Relaxed structures from a DFT study of a regular Ge-Ge bond near the interface of GeO2 on Ge(001)

They can include metastable forms and reference structures, such as a clean host or a free molecule. Learned potentials proposed many of the starting structures, and made any amorphous part.

A reaction's end (Ge124H9NO63), relaxed in r2SCAN:
197
Lattice="11.3532 0 0 0 11.3532 0 0.4811 -0.3806 28.5721" pbc="T T T"
H 4.336 9.301 0.046
O 4.981 4.87 0.098
O 5.784 0.589 0.579
O 3.15 2.845 0.81
O 8.568 8.242 0.775
H 11.133 5.441 0.996
Ge 7.209 1.381 1.312
Ge 2.024 7.448 1.287
Ge 9.753 9.488 1.295
Ge 1.965 1.665 1.442
Ge 4.269 4.048 1.5
Ge 10.174 4.375 1.524
Ge 3.854 9.184 1.475
Ge 7.442 7.127 1.65
Ge 0.186 8.416 2.646
Ge 8.598 11.2 2.645
Ge 0.172 2.767 2.749
Ge 2.937 5.647 2.747
Ge 3.049 11.194 2.699
Ge 5.909 2.81 2.816
Ge 5.725 8.372 2.848
Ge 8.735 5.613 3.016
Ge 4.481 1.276 4.144
Ge 10.063 1.28 4.083
Ge 1.515 9.898 4.139
Ge 1.542 4.212 4.189
Ge 7.178 9.874 4.166
Ge 7.251 4.188 4.306
Ge 4.389 6.925 4.272
Ge 10.209 7.064 4.253
Ge 3.013 2.74 5.523
Ge 5.839 -0.076 5.644
Ge 8.697 2.708 5.593
Ge 2.951 8.441 5.572
Ge 8.669 8.468 5.559
Ge 0.108 11.275 5.583
Ge 0.19 5.601 5.674
Ge 5.806 5.562 5.706
Ge 7.262 1.334 7.044
Ge 1.567 1.351 6.965
Ge 10.092 4.158 7.023
Ge 7.267 7.04 7.008
Ge 4.391 9.844 7.008
Ge 10.057 9.862 7.027
Ge 4.384 4.118 7.055
Ge 1.594 7.022 7.061
Ge 2.974 -0.073 8.4
Ge 0.172 2.754 8.428
Ge 8.659 5.592 8.416
Ge 5.837 8.44 8.428
Ge 11.486 8.428 8.434
Ge 8.653 -0.088 8.459
Ge 5.833 2.738 8.463
Ge 3 5.584 8.464
Ge 10.091 1.331 9.832
Ge 1.576 9.846 9.821
Ge 4.397 1.315 9.856
Ge 1.576 4.162 9.878
Ge 7.246 4.196 9.854
Ge 4.448 7.006 9.854
Ge 10.063 7.003 9.855
Ge 7.233 9.852 9.888
Ge 11.498 -0.108 11.221
Ge 8.675 2.762 11.228
Ge 3.035 8.457 11.232
Ge 5.79 -0.097 11.299
Ge 3.009 2.743 11.293
Ge 5.834 5.595 11.302
Ge 11.49 5.595 11.263
Ge 8.649 8.416 11.302
Ge 1.559 1.265 12.637
Ge 7.2 1.404 12.637
Ge 1.607 7.036 12.608
Ge 4.432 4.17 12.729
Ge 10.067 4.167 12.671
Ge 10.106 9.849 12.685
Ge 7.2 7.046 12.756
Ge 4.354 9.876 12.761
Ge 8.623 -0.043 13.989
Ge 11.559 2.725 14.001
Ge 2.955 5.605 14.061
Ge 8.642 5.577 14.088
Ge 0.268 8.447 14.077
Ge 2.982 -0.007 14.192
Ge 5.779 2.694 14.176
Ge 5.75 8.464 14.219
Ge 10.084 1.337 15.374
Ge 1.685 4.031 15.44
Ge 10.318 6.836 15.365
Ge 7.266 9.949 15.507
Ge 7.247 4.164 15.55
Ge 4.285 6.991 15.601
Ge 4.641 1.041 15.671
Ge 1.694 9.753 15.681
Ge 8.985 8.514 16.418
H 10.142 9.757 16.601
Ge 11.243 11.058 16.738
Ge 3.424 2.886 16.803
Ge 8.967 2.959 16.797
Ge 11.445 5.21 16.808
Ge 5.621 5.428 16.891
O 10.107 4.181 17.348
Ge 3.04 8.346 17.291
H 6.477 1.112 17.478
O 4.482 4.185 17.452
Ge 6.653 10.965 17.667
H 0.696 5.707 18.092
O 8.552 8.214 18.086
O 6.205 6.45 18.233
O 2.572 2.392 18.301
O 10.884 0.155 18.409
O 8.528 2.234 18.363
Ge 4.731 9.714 18.467
O 2.25 7.302 18.587
N 7.771 10.747 19.103
O 3.849 11.021 19.29
O 10.801 7.197 19.447
H 8.08 0.286 19.465
O 6.716 3.952 19.55
O 1.154 9.548 19.454
Ge 9.314 8.132 19.652
Ge 8.24 3.115 19.839
Ge 6.337 7.192 19.816
Ge 1.07 7.83 19.789
O 5.472 8.709 19.768
Ge 2.619 2.963 19.943
H 7.328 10.238 19.86
Ge 11.185 10.608 19.882
O 1.068 3.707 20.24
O 3.81 4.216 20.22
O 9.581 4.135 20.262
O 7.964 7.418 20.494
O 9.889 9.581 20.475
Ge 5.46 4.408 20.712
Ge 3.933 0.24 20.924
O 0.383 0.422 21.013
O 5.644 6.115 21.027
O 2.908 1.641 21.052
O 8.008 1.928 21.105
Ge 11.009 3.876 21.244
O 5.596 0.649 21.316
O 1.358 7.555 21.498
O 3.455 10.276 21.956
Ge 6.55 1.892 22.082
O 5.812 3.478 22.151
O 11.069 5.316 22.18
O 10.741 2.61 22.4
Ge 11.322 0.986 22.608
O 5.689 8.451 22.593
Ge 0.508 6.711 22.8
O 10.073 -0.047 23.203
Ge 4.422 9.532 23.202
O 3.393 2.849 23.631
O 10.487 7.536 23.568
O 1.321 0.938 23.71
O 7.008 1.525 23.708
O 7.733 6.462 23.698
Ge 6.143 7.215 23.782
H 3.924 3.537 24.049
O 4.71 6.173 23.998
O 1.749 6.274 23.955
O 3.247 8.656 24.148
O 5.043 10.861 24.156
Ge 6.59 0.116 24.646
Ge 2.088 2.232 24.604
Ge 9.272 6.751 24.596
Ge 3.232 6.97 24.6
O 7.951 10.369 24.619
O 0.921 3.508 24.833
Ge 9.562 -0.279 24.866
O 10.038 5.267 25.122
O 6.067 8.28 25.185
O 10.523 9.783 25.522
H 9.564 0.986 25.699
Ge 11.241 4.317 25.971
O 8.777 7.671 26.018
O 2.778 1.546 26.055
O 6.454 0.701 26.291
O 3.132 6.747 26.333
Ge 7.134 8.044 26.535
O 1.724 10.175 26.489
O 10.38 3.023 26.795
O 0.461 7.722 26.902
Ge 11.539 9.443 26.876
Ge 2.662 0.154 27.088
O 0.91 5.093 27.172
O 6.427 6.627 27.262
Ge 1.748 6.633 27.433
O 4.218 10.788 27.441
O 6.94 9.482 27.515
Ge 5.956 10.958 27.549
O 8.098 4.346 27.653
Ge 9.35 3.235 28.21
Ge 6.944 5.427 28.433
O 10.793 9.923 28.39
O 1.78 0.634 28.52
O 8.613 1.655 28.515

A reaction's end (Ge124H9NO63), relaxed in r2SCAN:
197
Lattice="11.3532 0 0 0 11.3532 0 0.4811 -0.3806 28.5721" pbc="T T T"
O 4.985 4.823 0.123
H 4.297 9.338 0.065
O 5.77 0.551 0.557
O 3.143 2.814 0.836
O 8.577 8.224 0.78
H 11.137 5.414 1.021
Ge 7.186 1.349 1.309
Ge 2.014 7.437 1.284
Ge 9.756 9.467 1.325
Ge 1.966 1.635 1.479
Ge 4.26 4.019 1.528
Ge 10.17 4.351 1.537
Ge 3.841 9.179 1.499
Ge 7.441 7.114 1.651
Ge 0.179 8.386 2.672
Ge 3.039 11.172 2.749
Ge 8.581 11.178 2.656
Ge 0.161 2.741 2.769
Ge 5.896 2.772 2.835
Ge 2.92 5.63 2.752
Ge 5.72 8.353 2.855
Ge 8.724 5.591 3.027
Ge 10.048 1.253 4.097
Ge 4.479 1.25 4.186
Ge 1.532 4.192 4.207
Ge 1.502 9.866 4.171
Ge 7.169 9.851 4.184
Ge 7.242 4.159 4.316
Ge 4.378 6.904 4.277
Ge 10.197 7.036 4.281
Ge 3.003 2.72 5.551
Ge 8.688 2.682 5.61
Ge 2.945 8.411 5.595
Ge 8.658 8.449 5.587
Ge 11.442 11.247 5.604
Ge 5.793 5.536 5.713
Ge 0.181 5.574 5.704
Ge 5.841 11.245 5.682
Ge 1.548 1.324 6.983
Ge 10.078 4.128 7.046
Ge 7.246 7.015 7.023
Ge 4.381 9.812 7.034
Ge 7.271 1.305 7.077
Ge 4.379 4.099 7.08
Ge 1.589 6.999 7.091
Ge 10.048 9.841 7.063
Ge 2.955 -0.101 8.413
Ge 8.644 5.572 8.426
Ge 8.66 -0.104 8.514
Ge 0.156 2.722 8.455
Ge 5.83 2.709 8.48
Ge 2.991 5.558 8.5
Ge 5.816 8.405 8.46
Ge 11.481 8.407 8.467
Ge 4.374 1.291 9.858
Ge 10.102 1.319 9.91
Ge 1.552 4.134 9.902
Ge 7.239 4.174 9.866
Ge 4.423 6.981 9.909
Ge 10.051 6.972 9.87
Ge 1.567 9.833 9.86
Ge 7.221 9.817 9.905
Ge 5.76 -0.126 11.287
Ge 11.522 -0.13 11.304
Ge 2.988 2.711 11.306
Ge 8.682 2.794 11.278
Ge 5.826 5.548 11.326
Ge 11.467 5.561 11.29
Ge 2.988 8.428 11.293
Ge 8.643 8.382 11.312
Ge 7.183 1.379 12.587
Ge 1.597 1.267 12.733
Ge 4.379 4.144 12.746
Ge 1.538 7.001 12.667
Ge 10.102 9.794 12.705
Ge 10.083 4.177 12.776
Ge 7.227 6.965 12.755
Ge 4.378 9.828 12.778
Ge 8.607 -0.048 13.907
Ge 5.808 2.701 14.134
Ge 11.552 2.706 14.112
Ge 2.92 5.594 14.102
Ge 8.672 5.619 14.218
Ge 5.787 8.375 14.17
Ge 11.526 8.364 14.175
Ge 2.969 -0.125 14.256
Ge 10.062 1.233 15.374
Ge 7.319 9.861 15.364
Ge 7.224 4.132 15.54
Ge 4.475 1.249 15.645
Ge 1.576 4.146 15.555
Ge 4.255 7.014 15.598
Ge 10.123 7 15.699
Ge 1.56 9.763 15.704
Ge 9.167 9.039 16.716
Ge 10.954 10.799 16.744
Ge 8.888 2.83 16.761
Ge 5.609 5.428 16.829
Ge 3.302 3.018 16.915
Ge 5.96 11.11 16.905
Ge 11.281 5.257 16.991
O 9.993 4.083 17.285
Ge 2.908 8.348 17.264
O 4.493 4.211 17.5
H 6.796 0.621 17.846
O 6.364 6.43 18.096
O 8.454 2.089 18.327
O 8.402 9.251 18.314
O 11.052 0.208 18.37
O 2.545 2.442 18.42
H 0.43 5.484 18.398
O 1.952 7.287 18.395
Ge 4.658 9.677 18.399
O 10.54 7.714 19.19
O 4.01 11.081 19.289
O 6.789 3.913 19.537
O 1.409 9.625 19.508
Ge 0.861 7.946 19.642
O 5.553 8.704 19.616
Ge 6.44 7.175 19.673
Ge 8.275 2.996 19.8
Ge 9.107 8.721 19.844
Ge 11.493 10.779 19.862
Ge 2.683 3.018 20.059
O 9.703 3.922 20.153
O 3.876 4.282 20.212
O 8.078 7.325 20.267
O 1.19 3.78 20.515
O 10.246 9.858 20.645
Ge 5.538 4.435 20.672
H 7.938 10.882 20.683
Ge 4.026 0.248 20.939
O 5.713 6.151 20.915
H 6.838 9.666 20.902
O 0.657 0.64 20.983
N 7.822 9.912 20.967
O 3.136 1.722 21.134
O 8.025 1.878 21.131
Ge 11 3.82 21.317
O 1.149 7.467 21.315
O 5.679 0.596 21.425
H 8.106 9.867 21.944
O 3.479 10.29 21.945
Ge 6.57 1.935 22.115
O 5.859 3.527 22.133
O 10.861 5.296 22.198
O 10.734 2.567 22.493
Ge 11.492 1.001 22.614
O 5.664 8.473 22.584
Ge 11.728 6.707 22.694
O 10.339 -0.16 23.186
Ge 4.404 9.553 23.224
O 10.397 7.549 23.532
O 7.673 6.441 23.65
O 1.482 1.023 23.725
O 3.482 2.991 23.743
Ge 6.087 7.198 23.749
O 6.97 1.614 23.766
O 1.673 6.315 23.811
O 4.635 6.178 23.917
H 3.953 3.729 24.149
O 3.215 8.672 24.145
O 5.05 10.861 24.191
O 7.991 10.428 24.373
Ge 3.143 6.965 24.515
Ge 6.611 0.135 24.619
Ge 9.213 6.718 24.558
Ge 2.162 2.332 24.664
Ge 9.6 -0.259 24.776
O 0.944 3.567 24.861
O 9.989 5.241 25.089
O 6.034 8.247 25.165
H 9.544 1.059 25.52
O 10.358 9.801 25.65
Ge 11.198 4.328 25.97
O 8.719 7.609 25.995
O 2.8 1.647 26.142
O 3.058 6.664 26.238
O 6.56 0.622 26.293
O 1.632 10.328 26.388
Ge 7.084 7.979 26.524
O 10.363 3.012 26.788
O 0.497 7.793 26.848
Ge 11.525 9.502 26.888
Ge 2.665 0.191 27.082
O 0.796 5.149 27.199
O 6.374 6.569 27.258
O 4.215 10.766 27.348
Ge 1.72 6.648 27.404
O 6.909 9.416 27.505
Ge 5.953 10.908 27.53
O 8.096 4.329 27.664
Ge 9.345 3.214 28.218
Ge 6.931 5.398 28.444
O 8.604 1.636 28.527
O 10.863 9.918 28.457
O 1.813 0.568 28.559

A reaction's end (Ge124H9NO63), relaxed in r2SCAN:
197
Lattice="11.3532 0 0 0 11.3532 0 0.4811 -0.3806 28.5721" pbc="T T T"
H 4.33 9.302 0.038
O 4.949 4.907 0.068
O 5.782 0.584 0.546
O 8.55 8.239 0.736
O 3.132 2.852 0.786
H 11.113 5.46 0.985
Ge 9.739 9.493 1.231
Ge 7.188 1.38 1.307
Ge 2.007 7.461 1.277
Ge 1.955 1.671 1.431
Ge 4.248 4.065 1.467
Ge 10.157 4.396 1.525
Ge 3.837 9.195 1.464
Ge 7.419 7.135 1.621
Ge 0.161 8.431 2.615
Ge 8.585 11.195 2.614
Ge 0.153 2.774 2.731
Ge 2.914 5.654 2.727
Ge 3.032 11.203 2.695
Ge 5.882 2.82 2.792
Ge 5.704 8.375 2.831
Ge 8.704 5.628 3.002
Ge 4.463 1.287 4.131
Ge 10.041 1.282 4.059
Ge 1.486 9.904 4.123
Ge 7.159 9.876 4.14
Ge 1.519 4.219 4.17
Ge 10.18 7.081 4.228
Ge 7.223 4.193 4.288
Ge 4.365 6.928 4.255
Ge 2.985 2.744 5.506
Ge 8.639 8.474 5.539
Ge 5.82 -0.075 5.625
Ge 8.669 2.708 5.572
Ge 0.156 5.61 5.646
Ge 2.921 8.442 5.555
Ge 11.431 11.277 5.569
Ge 5.777 5.564 5.691
Ge 1.54 1.355 6.948
Ge 7.242 1.33 7.029
Ge 4.352 4.119 7.037
Ge 10.061 4.165 7
Ge 1.553 7.025 7.042
Ge 7.235 7.046 6.987
Ge 4.36 9.85 6.988
Ge 10.017 9.862 7.01
Ge 2.941 -0.07 8.387
Ge 5.797 2.727 8.436
Ge 11.491 2.753 8.405
Ge 2.949 5.574 8.441
Ge 8.627 5.601 8.393
Ge 5.799 8.444 8.408
Ge 11.445 8.435 8.416
Ge 8.619 -0.096 8.456
Ge 4.362 1.319 9.849
Ge 10.073 1.322 9.814
Ge 7.21 4.188 9.809
Ge 4.382 7.014 9.812
Ge 10.02 7.014 9.841
Ge 1.521 9.864 9.805
Ge 1.528 4.156 9.872
Ge 7.175 9.856 9.887
Ge 11.468 -0.099 11.246
Ge 8.646 2.756 11.178
Ge 5.764 5.577 11.22
Ge 11.446 5.599 11.246
Ge 2.956 8.455 11.198
Ge 5.733 -0.09 11.316
Ge 2.96 2.723 11.294
Ge 8.61 8.435 11.289
Ge 7.225 1.379 12.616
Ge 10.044 4.131 12.63
Ge 1.55 7.045 12.599
Ge 7.13 6.995 12.645
Ge 1.546 1.255 12.706
Ge 4.38 4.176 12.693
Ge 4.263 9.852 12.748
Ge 10.079 9.853 12.699
Ge 8.634 -0.028 14.043
Ge 11.544 2.76 14.039
Ge 8.556 5.531 13.962
Ge 2.914 5.634 14.026
Ge 5.814 2.736 14.088
Ge 5.678 8.391 14.09
Ge 11.513 8.392 14.09
Ge 2.821 -0.16 14.309
Ge 9.954 6.948 15.283
Ge 7.108 9.892 15.343
Ge 4.377 1.328 15.525
Ge 10.109 1.405 15.466
Ge 1.542 4.226 15.466
Ge 7.188 4.212 15.513
Ge 4.174 7.067 15.568
H 10.098 9.717 15.621
Ge 1.34 9.741 15.903
Ge 8.998 8.905 16.449
Ge 11.19 5.444 16.701
Ge 3.288 3.117 16.805
Ge 8.915 3.052 16.795
Ge 5.574 5.526 16.789
Ge 5.785 -0.138 16.851
Ge 11.037 -0.093 17.226
H 8.612 0.018 17.412
O 10.075 4.235 17.386
Ge 2.872 8.316 17.361
O 4.47 4.289 17.46
N 9.248 10.612 17.644
H 6.68 0.725 17.752
H 0.447 6.07 17.928
O 9.284 7.92 17.936
O 6.325 6.555 18.039
O 2.609 2.374 18.26
O 8.529 2.248 18.351
Ge 4.596 9.748 18.396
O 2.247 7.18 18.676
H 9.145 10.471 18.651
O 11.398 0.387 18.946
O 3.835 11.072 19.286
O 6.766 4.027 19.498
O 5.666 8.873 19.533
Ge 6.35 7.262 19.64
Ge 9.432 8.003 19.655
O 1.16 9.367 19.689
Ge 8.246 3.12 19.843
Ge 2.564 2.961 19.899
O 1.115 3.932 20.049
O 10.85 7.033 20.038
Ge 1.163 7.645 19.991
O 3.849 4.082 20.234
O 9.73 9.662 20.205
Ge 11.293 10.514 20.205
O 9.568 4.17 20.305
O 7.958 7.391 20.348
Ge 5.481 4.481 20.625
O 5.498 6.221 20.77
Ge 3.845 0.297 20.923
O 2.62 1.56 20.964
O 7.946 1.973 21.126
Ge 11.082 3.823 21.111
O 5.43 0.93 21.275
O 1.621 7.218 21.627
O 10.997 2.195 21.682
O 3.499 10.254 21.902
O 11.589 10.886 21.855
Ge 6.483 2.053 22.093
O 5.907 3.709 22.138
O 11.283 4.932 22.425
O 5.696 8.41 22.552
Ge 11.435 0.972 22.828
Ge 0.599 6.474 22.866
Ge 4.445 9.512 23.163
O 10.539 7.366 23.481
O 1.608 1.026 23.661
O 6.859 1.658 23.728
O 3.521 3.006 23.739
O 7.759 6.447 23.684
Ge 6.177 7.22 23.776
O 10.124 0.911 23.951
O 4.757 6.172 24.038
O 1.776 6.201 24.14
O 3.276 8.636 24.123
O 5.082 10.85 24.087
H 4.035 3.709 24.153
O 8.028 10.513 24.503
Ge 6.599 0.168 24.59
Ge 9.306 6.71 24.575
Ge 3.278 6.968 24.644
Ge 2.223 2.307 24.665
O 0.894 3.429 24.84
O 6.142 8.329 25.144
Ge 9.521 -0.152 25.2
O 10.028 5.24 25.194
O 10.612 9.846 25.408
Ge 11.271 4.294 25.991
O 8.837 7.716 25.954
O 2.865 1.593 26.125
O 6.455 0.691 26.257
O 3.211 6.808 26.389
H 9.263 0.613 26.471
Ge 7.193 8.054 26.501
O 1.756 10.189 26.456
O 10.413 3.018 26.842
O 0.497 7.717 26.831
Ge 11.569 9.436 26.802
Ge 2.698 0.151 27.084
O 0.982 5.083 27.149
O 6.481 6.618 27.184
Ge 1.778 6.645 27.42
O 4.243 10.746 27.404
O 6.998 9.489 27.487
Ge 5.977 10.944 27.515
O 8.073 4.32 27.646
Ge 9.344 3.244 28.221
O 10.766 9.895 28.3
Ge 6.933 5.432 28.399
O 1.798 0.587 28.52
O 8.618 1.659 28.531

A reaction's end (Ge124H9NO63), relaxed in r2SCAN:
197
Lattice="11.3532 0 0 0 11.3532 0 0.4811 -0.3806 28.5721" pbc="T T T"
O 4.985 4.825 0.119
H 4.308 9.328 0.065
O 5.774 0.554 0.57
O 3.143 2.815 0.833
O 8.57 8.226 0.78
H 11.137 5.417 1.024
Ge 7.191 1.356 1.314
Ge 2.015 7.438 1.285
Ge 9.75 9.471 1.316
Ge 1.964 1.638 1.478
Ge 4.26 4.021 1.524
Ge 10.17 4.353 1.537
Ge 3.844 9.178 1.497
Ge 7.44 7.114 1.656
Ge 0.177 8.392 2.665
Ge 3.041 11.174 2.744
Ge 8.583 11.181 2.655
Ge 0.162 2.744 2.77
Ge 5.897 2.777 2.835
Ge 2.921 5.63 2.751
Ge 5.72 8.354 2.859
Ge 8.725 5.592 3.028
Ge 10.05 1.255 4.098
Ge 4.479 1.252 4.183
Ge 1.533 4.194 4.207
Ge 1.502 9.869 4.167
Ge 7.17 9.854 4.183
Ge 7.242 4.161 4.318
Ge 4.377 6.904 4.278
Ge 10.198 7.04 4.278
Ge 3.003 2.721 5.55
Ge 8.688 2.683 5.609
Ge 2.943 8.413 5.592
Ge 8.658 8.451 5.585
Ge 11.444 11.248 5.602
Ge 5.793 5.538 5.714
Ge 0.181 5.578 5.701
Ge 5.841 11.248 5.68
Ge 1.548 1.325 6.981
Ge 10.078 4.13 7.043
Ge 7.246 7.017 7.022
Ge 4.38 9.813 7.031
Ge 7.27 1.306 7.076
Ge 4.379 4.1 7.08
Ge 1.589 7.001 7.09
Ge 10.049 9.843 7.061
Ge 2.955 -0.101 8.41
Ge 8.643 5.573 8.424
Ge 8.66 -0.103 8.513
Ge 0.156 2.723 8.452
Ge 5.829 2.709 8.479
Ge 2.991 5.559 8.499
Ge 5.815 8.406 8.458
Ge 11.481 8.408 8.466
Ge 4.373 1.291 9.855
Ge 10.101 1.321 9.908
Ge 1.551 4.135 9.899
Ge 7.238 4.174 9.864
Ge 4.423 6.982 9.908
Ge 10.049 6.973 9.867
Ge 1.568 9.834 9.858
Ge 7.222 9.817 9.902
Ge 5.759 -0.128 11.283
Ge 11.522 -0.129 11.3
Ge 2.988 2.711 11.303
Ge 8.681 2.795 11.278
Ge 5.826 5.548 11.325
Ge 11.465 5.561 11.286
Ge 2.988 8.427 11.293
Ge 8.641 8.381 11.31
Ge 7.18 1.377 12.582
Ge 1.597 1.266 12.73
Ge 4.378 4.144 12.743
Ge 1.533 7 12.665
Ge 10.103 9.794 12.701
Ge 10.082 4.181 12.774
Ge 7.226 6.965 12.755
Ge 4.38 9.826 12.777
Ge 8.605 -0.05 13.9
Ge 5.806 2.698 14.13
Ge 11.552 2.708 14.105
Ge 2.917 5.592 14.097
Ge 8.671 5.621 14.22
Ge 5.787 8.374 14.172
Ge 11.524 8.363 14.174
Ge 2.969 -0.128 14.252
Ge 10.06 1.235 15.361
Ge 7.323 9.861 15.365
Ge 7.223 4.126 15.535
Ge 4.472 1.246 15.641
Ge 1.573 4.145 15.552
Ge 4.247 7.012 15.595
Ge 10.12 7.007 15.703
Ge 1.564 9.759 15.7
Ge 9.167 9.048 16.732
Ge 10.96 10.807 16.731
Ge 8.889 2.828 16.759
Ge 5.601 5.418 16.815
Ge 3.295 3.011 16.913
Ge 5.964 11.113 16.899
Ge 11.28 5.261 16.986
O 9.989 4.089 17.275
Ge 2.915 8.353 17.271
O 4.49 4.202 17.494
H 6.8 0.627 17.837
O 6.355 6.422 18.076
O 11.098 0.255 18.334
O 8.461 2.087 18.326
O 8.399 9.252 18.33
O 2.538 2.439 18.42
H 0.434 5.495 18.391
O 1.96 7.309 18.421
Ge 4.683 9.669 18.398
O 10.555 7.716 19.233
O 4.032 11.074 19.285
O 6.805 3.915 19.539
O 1.409 9.659 19.521
O 5.582 8.701 19.608
Ge 6.447 7.162 19.653
Ge 0.876 7.977 19.666
Ge 8.292 2.997 19.799
Ge 11.49 10.822 19.836
Ge 9.106 8.706 19.856
Ge 2.691 3.007 20.062
O 9.729 3.916 20.131
O 3.891 4.263 20.206
O 8.094 7.278 20.223
O 1.214 3.787 20.536
O 10.214 9.923 20.586
H 7.587 10.678 20.617
Ge 5.55 4.431 20.671
Ge 4.051 0.241 20.933
O 5.714 6.149 20.902
O 0.618 0.684 20.975
O 3.138 1.701 21.127
O 8.05 1.897 21.144
N 7.841 9.816 21.091
Ge 11.011 3.835 21.312
O 1.165 7.516 21.345
O 5.705 0.596 21.414
H 6.984 9.368 21.412
H 8.397 10.088 21.9
O 3.495 10.289 21.943
Ge 6.589 1.937 22.115
O 5.862 3.522 22.136
O 10.863 5.328 22.165
O 10.734 2.606 22.513
Ge 11.445 1.017 22.608
O 5.66 8.461 22.594
Ge 11.732 6.723 22.698
O 10.261 -0.125 23.164
Ge 4.404 9.552 23.231
O 10.394 7.558 23.532
O 1.418 1 23.744
O 3.46 2.94 23.72
O 7.673 6.44 23.66
O 6.983 1.608 23.767
O 1.667 6.315 23.821
Ge 6.084 7.187 23.765
O 4.63 6.172 23.924
H 3.931 3.684 24.114
O 3.214 8.67 24.147
O 5.053 10.859 24.195
O 7.982 10.424 24.434
Ge 3.14 6.963 24.522
Ge 6.607 0.143 24.636
Ge 9.216 6.726 24.564
Ge 2.138 2.306 24.657
Ge 9.597 -0.256 24.79
O 0.955 3.573 24.866
O 10 5.251 25.087
O 6.027 8.243 25.174
H 9.568 1.051 25.555
O 10.408 9.796 25.601
Ge 11.202 4.329 25.971
O 8.722 7.625 25.996
O 2.788 1.624 26.131
O 3.055 6.67 26.245
O 6.532 0.649 26.304
O 1.656 10.288 26.416
Ge 7.087 7.991 26.529
O 10.36 3.015 26.784
O 0.48 7.777 26.862
Ge 11.525 9.49 26.884
Ge 2.661 0.182 27.092
O 0.8 5.141 27.205
O 6.381 6.581 27.266
Ge 1.717 6.644 27.412
O 4.214 10.771 27.374
O 6.914 9.435 27.5
Ge 5.951 10.922 27.54
O 8.098 4.337 27.662
Ge 9.345 3.219 28.217
Ge 6.933 5.402 28.448
O 10.829 9.921 28.434
O 8.601 1.642 28.525
O 1.8 0.577 28.559
